Relaxed point defects in Ba3Lu4O9 (R32)

Each is one defect in a periodic cell, named by the atoms that it adds and removes. Nearby atoms may have rearranged, and its site needn't be the most stable one. Unless it was free, the lattice is the bulk crystal's, which may come from another functional.

One O vacancy (Ba12Lu16O35, charge +2), loosely relaxed in r2SCAN:
63
Lattice="-5.9992 -3.4637 8.2965 0 6.9273 8.2965 -5.9992 3.4637 -8.2965" pbc="T T T"
Lu -5.994 3.458 -4.4
O -5.914 1.813 -2.754
O -7.44 4.339 -2.691
O -4.511 4.26 -2.749
Ba -8.911 1.808 -2.259
Ba -3.103 1.721 -2.125
Ba -6.062 6.824 -2.139
Lu -5.993 3.434 -1.262
O -10.569 2.223 -0.137
O -7.539 2.384 -0.074
O -2.862 0.003 -0.001
O -4.529 2.524 0.027
O -5.809 5.196 0.03
O -7.59 7.582 -0.022
Ba -5.862 0.007 0.133
Ba -3.05 5.123 0.165
Lu -9.057 1.819 1.349
Lu -2.947 1.754 1.284
Lu -6.015 6.966 1.31
Ba -5.986 3.415 2.137
O -7.53 0.863 2.614
O -10.31 0.599 2.678
O -4.396 0.829 2.692
O -9.174 3.361 2.743
O -3.216 3.477 2.702
O -1.409 1.203 2.795
O -7.266 5.801 2.782
O -4.414 6.39 2.77
O -6.441 8.574 2.813
Lu -5.999 -0.005 3.888
Lu -8.982 5.22 3.878
Lu -3.012 5.208 3.934
Lu -8.985 1.71 4.405
Lu -3.012 1.714 4.353
Lu -6.008 6.929 4.406
O -6.471 -1.639 5.479
O -4.407 0.512 5.492
O -7.233 1.171 5.473
O -9.23 3.569 5.534
O -1.422 5.765 5.519
O -3.194 3.438 5.604
O -7.569 6.034 5.606
O -4.394 6.073 5.56
O -10.355 6.356 5.681
Ba -5.984 3.572 6.171
Lu -9.055 5.101 6.935
Lu -6.012 -0.013 6.969
Lu -2.978 5.182 7.009
Ba -3.013 1.799 8.116
Ba -0.117 6.922 8.186
O -7.587 -0.629 8.301
O -5.781 1.738 8.255
O -4.525 4.41 8.29
O -7.544 4.523 8.362
O -10.566 4.717 8.422
Lu -5.996 3.483 9.554
Ba -6.041 0.086 10.41
Ba -3.064 5.193 10.434
Ba -8.931 5.118 10.531
O -7.434 2.583 10.997
O -5.922 5.124 11.025
O -4.524 2.673 11.062
Lu -6.003 3.481 12.685

One O vacancy (Ba12Lu16O35), loosely relaxed in r2SCAN:
63
Lattice="-5.9992 -3.4637 8.2965 0 6.9273 8.2965 -5.9992 3.4637 -8.2965" pbc="T T T"
Lu -5.994 3.456 -4.385
O -6.257 1.812 -2.729
O -4.423 4.088 -2.749
O -7.311 4.543 -2.75
Ba -8.979 1.705 -2.132
Ba -3.014 1.736 -2.139
Ba -5.978 6.933 -2.14
Lu -5.994 3.48 -1.275
O -8.722 -0.002 0.022
Ba -5.994 0.003 0.015
O -4.616 2.358 -0.027
O -7.626 2.829 0.002
O -5.705 5.201 0.007
O -7.623 7.546 -0.018
O -4.634 8.01 0.033
Lu -2.972 1.722 1.249
Lu -9.006 1.747 1.281
Lu -6.004 6.925 1.283
Ba -5.922 3.39 2.123
O -10.312 0.646 2.739
O -4.364 0.753 2.707
O -7.437 1.101 2.741
O -1.435 1.074 2.729
O -3.164 3.401 2.724
O -9.306 3.386 2.78
O -4.527 6.249 2.782
O -6.255 8.566 2.765
Lu -5.993 0.001 3.91
Lu -9.029 5.186 3.924
Lu -3.022 5.194 3.907
Lu -8.996 1.734 4.378
Lu -2.996 1.729 4.359
Lu -6.009 6.946 4.414
O -6.285 -1.684 5.544
O -4.398 0.562 5.519
O -7.301 1.062 5.543
O -3.305 3.513 5.538
O -1.433 5.766 5.515
O -9.223 3.518 5.589
O -7.462 5.842 5.551
O -10.352 6.217 5.575
O -4.326 6.263 5.581
Ba -6.024 3.484 6.15
Lu -5.987 -0.009 7.003
Lu -8.998 5.204 7.039
Lu -2.993 5.185 7.013
Ba -2.99 1.732 8.217
O -4.64 -1.112 8.291
O -7.625 -0.626 8.273
Ba -8.984 1.731 8.257
O -5.726 1.732 8.273
O -7.628 4.105 8.296
O -4.624 4.571 8.299
Ba -11.981 6.92 8.284
O -2.693 6.922 8.274
Lu -5.988 3.461 9.557
Ba -6.018 0.039 10.417
Ba -8.973 5.19 10.435
Ba -3.008 5.206 10.425
O -7.398 2.497 11.011
O -6.194 5.142 11.024
O -4.49 2.769 11.058
Lu -6.013 3.453 12.666

One O vacancy (Ba12Lu16O35, charge +1, atomic moments summing to 0.4 μB), relaxed in r2SCAN:
63
Lattice="-5.9992 -3.4637 8.2965 0 6.9273 8.2965 -5.9992 3.4637 -8.2965" pbc="T T T"
Lu -6.002 3.47 -4.382
O -5.993 1.823 -2.737
O -4.477 4.25 -2.727
O -7.397 4.407 -2.695
Ba -8.902 1.763 -2.215
Ba -3.106 1.714 -2.128
Ba -6.006 6.865 -2.127
Lu -5.972 3.469 -1.254
O -10.623 2.291 -0.079
O -2.772 0.006 -0.009
O -4.598 2.414 0.028
O -7.605 2.652 -0.036
O -5.755 5.202 0.044
O -7.631 7.537 -0.007
Ba -5.923 0.012 0.137
Ba -3.02 5.205 0.164
Lu -9.048 1.757 1.299
Lu -2.96 1.754 1.277
Lu -6.022 6.957 1.312
Ba -6.014 3.414 2.141
O -7.475 0.922 2.614
O -10.3 0.622 2.746
O -4.354 0.756 2.705
O -9.189 3.35 2.739
O -3.26 3.449 2.721
O -1.408 1.206 2.789
O -7.256 5.797 2.802
O -4.399 6.397 2.759
O -6.421 8.586 2.805
Lu -5.991 -0.013 3.891
Lu -8.986 5.203 3.902
Lu -3.01 5.203 3.927
Lu -8.985 1.734 4.386
Lu -3.01 1.712 4.363
Lu -5.997 6.941 4.401
O -6.44 -1.659 5.499
O -4.395 0.501 5.506
O -7.225 1.164 5.455
O -9.209 3.587 5.545
O -1.427 5.77 5.529
O -3.23 3.457 5.591
O -7.532 6.016 5.607
O -4.369 6.118 5.551
O -10.365 6.319 5.622
Ba -6.007 3.557 6.16
Lu -6.02 -0.004 6.969
Lu -9.037 5.17 6.987
Lu -2.991 5.175 7.017
Ba -2.987 1.718 8.112
O -5.726 1.735 8.239
O -7.632 -0.588 8.285
O -7.606 4.268 8.328
O -4.605 4.529 8.289
O -10.618 4.636 8.358
Lu -5.975 3.45 9.548
Ba -5.996 0.046 10.4
Ba -3.061 5.202 10.422
Ba -8.941 5.162 10.502
O -7.385 2.492 10.997
O -6.041 5.116 11.011
O -4.483 2.72 11.053
Lu -6.017 3.465 12.662
Ba -6.063 3.457 16.429

One O vacancy (Ba12Lu16O35, charge +2), relaxed in HSE06:
63
Lattice="-5.9992 -3.4637 8.2965 0 6.9273 8.2965 -5.9992 3.4637 -8.2965" pbc="T T T"
Lu -5.995 3.456 -4.403
O -5.933 1.815 -2.751
O -4.496 4.24 -2.747
O -7.426 4.358 -2.69
Ba -8.909 1.821 -2.25
Ba -3.106 1.72 -2.119
Ba -6.066 6.818 -2.131
Lu -5.991 3.436 -1.265
O -10.577 2.206 -0.139
O -7.553 2.399 -0.075
O -2.84 0.006 -0.003
O -4.538 2.504 0.026
O -5.79 5.199 0.031
O -7.593 7.567 -0.02
Ba -5.846 0.016 0.134
Ba -3.052 5.108 0.172
Lu -2.946 1.759 1.286
Lu -6.011 6.968 1.316
Lu -9.064 1.822 1.352
Ba -5.98 3.412 2.124
O -7.523 0.88 2.604
O -10.295 0.579 2.683
O -4.376 0.808 2.693
O -9.198 3.36 2.74
O -3.241 3.47 2.708
O -1.4 1.224 2.795
O -7.251 5.781 2.785
O -4.407 6.413 2.772
O -6.474 8.57 2.814
Lu -6.001 -0.005 3.878
Lu -8.98 5.216 3.879
Lu -3.016 5.21 3.929
Lu -8.983 1.712 4.405
Lu -3.015 1.711 4.363
Lu -6.008 6.931 4.411
O -6.501 -1.635 5.475
O -4.401 0.485 5.492
O -7.219 1.19 5.469
O -9.255 3.569 5.538
O -1.414 5.742 5.52
O -3.216 3.444 5.601
O -7.561 6.017 5.615
O -4.383 6.09 5.565
O -10.339 6.381 5.677
Ba -5.971 3.563 6.175
Lu -9.066 5.1 6.929
Lu -6.014 -0.018 6.962
Lu -2.977 5.178 7.009
Ba -3.017 1.82 8.111
O -5.763 1.734 8.25
Ba -0.105 6.922 8.179
O -7.596 -0.612 8.3
O -4.542 4.436 8.288
O -7.555 4.511 8.359
O -10.569 4.738 8.428
Lu -5.992 3.477 9.557
Ba -6.043 0.094 10.401
Ba -3.073 5.193 10.416
Ba -8.931 5.105 10.537
O -7.423 2.563 10.996
O -5.943 5.119 11.024
O -4.509 2.691 11.064
Lu -6.005 3.481 12.689

One O vacancy (Ba12Lu16O35, charge +1, atomic moments summing to 0.3 μB), relaxed in HSE06:
63
Lattice="-5.9992 -3.4637 8.2965 0 6.9273 8.2965 -5.9992 3.4637 -8.2965" pbc="T T T"
Lu -5.999 3.47 -4.393
O -6.016 1.824 -2.738
O -4.461 4.223 -2.724
O -7.383 4.425 -2.698
Ba -8.9 1.771 -2.202
Ba -3.105 1.712 -2.12
Ba -6.01 6.857 -2.114
Lu -5.973 3.464 -1.255
O -10.636 2.275 -0.078
O -2.746 0.007 -0.01
O -4.61 2.389 0.027
O -7.621 2.676 -0.037
O -5.73 5.2 0.044
O -7.643 7.512 -0.004
Ba -5.915 0.012 0.131
Ba -3.021 5.205 0.162
Lu -9.051 1.768 1.301
Lu -2.958 1.759 1.274
Lu -6.02 6.954 1.314
Ba -6.016 3.41 2.125
O -7.464 0.955 2.612
O -10.278 0.601 2.744
O -4.333 0.731 2.7
O -9.222 3.349 2.744
O -3.295 3.444 2.723
O -1.395 1.235 2.787
O -7.235 5.77 2.806
O -4.386 6.429 2.762
O -6.448 8.579 2.807
Lu -5.992 -0.011 3.881
Lu -8.985 5.205 3.897
Lu -3.016 5.201 3.923
Lu -8.98 1.736 4.394
Lu -3.011 1.713 4.368
Lu -5.996 6.939 4.41
O -6.467 -1.652 5.497
O -4.384 0.471 5.502
O -7.205 1.187 5.456
O -9.238 3.59 5.541
O -1.415 5.74 5.53
O -3.26 3.46 5.593
O -7.52 5.988 5.615
O -4.351 6.142 5.557
O -10.346 6.338 5.62
Ba -6.006 3.558 6.175
Lu -6.019 -0.004 6.966
Lu -9.045 5.16 6.987
Lu -2.99 5.172 7.021
Ba -2.988 1.718 8.114
O -5.7 1.737 8.238
O -7.644 -0.562 8.283
O -7.623 4.242 8.327
O -4.619 4.554 8.292
O -10.633 4.651 8.355
Lu -5.977 3.452 9.55
Ba -5.999 0.054 10.387
Ba -3.062 5.205 10.411
Ba -8.938 5.156 10.486
O -7.373 2.469 11
O -4.465 2.752 11.049
O -6.074 5.114 11.012
Lu -6.017 3.468 12.671
Ba -6.055 3.456 16.431

One O vacancy (Ba12Lu16O35), relaxed in HSE06:
63
Lattice="-5.9992 -3.4637 8.2965 0 6.9273 8.2965 -5.9992 3.4637 -8.2965" pbc="T T T"
Ba -5.999 3.464 -8.291
Lu -6.004 3.466 -4.395
O -6.261 1.809 -2.758
O -4.41 4.052 -2.76
O -7.295 4.562 -2.741
Ba -8.983 1.712 -2.196
Ba -3.002 1.725 -2.124
Ba -5.996 6.933 -2.122
Lu -5.995 3.462 -1.286
Ba -5.945 -0.004 0.043
O -2.715 0.001 -0.003
O -4.649 2.347 0.001
O -7.649 2.822 -0.022
O -5.696 5.19 -0.003
O -7.65 7.521 -0.009
Ba -2.999 5.208 0.066
Lu -2.996 1.735 1.269
Lu -9.013 1.755 1.256
Lu -6 6.923 1.275
Ba -6.003 3.459 2.111
O -10.324 0.678 2.724
O -4.322 0.677 2.731
O -7.448 1.074 2.698
O -1.426 1.135 2.735
O -9.259 3.381 2.741
O -3.275 3.4 2.738
O -4.427 6.298 2.725
O -6.274 8.589 2.738
O -7.297 5.847 2.76
Lu -6 0.002 3.905
Lu -9 5.2 3.91
Lu -3.002 5.195 3.91
Lu -8.999 1.732 4.378
Lu -3 1.733 4.377
Lu -5.997 6.93 4.386
O -6.287 -1.658 5.546
O -7.286 1.097 5.523
O -1.423 5.79 5.548
O -4.422 0.62 5.556
O -9.263 3.543 5.56
O -3.28 3.524 5.555
O -7.446 5.845 5.573
O -10.316 6.263 5.56
O -4.311 6.256 5.55
Ba -6.002 3.482 6.178
Lu -6.004 0.005 7.009
Lu -9.013 5.183 7.027
Lu -2.998 5.196 7.019
Ba -3.004 1.726 8.204
O -4.647 -1.121 8.28
O -7.654 -0.59 8.293
O -5.711 1.742 8.285
O -7.646 4.13 8.318
O -10.643 4.595 8.306
O -4.644 4.581 8.293
Lu -5.993 3.466 9.575
Ba -6.001 0.002 10.408
Ba -2.995 5.194 10.413
Ba -8.993 5.219 10.485
O -7.299 2.376 11.033
O -4.414 2.871 11.044
O -6.254 5.125 11.042
Lu -6.005 3.466 12.684
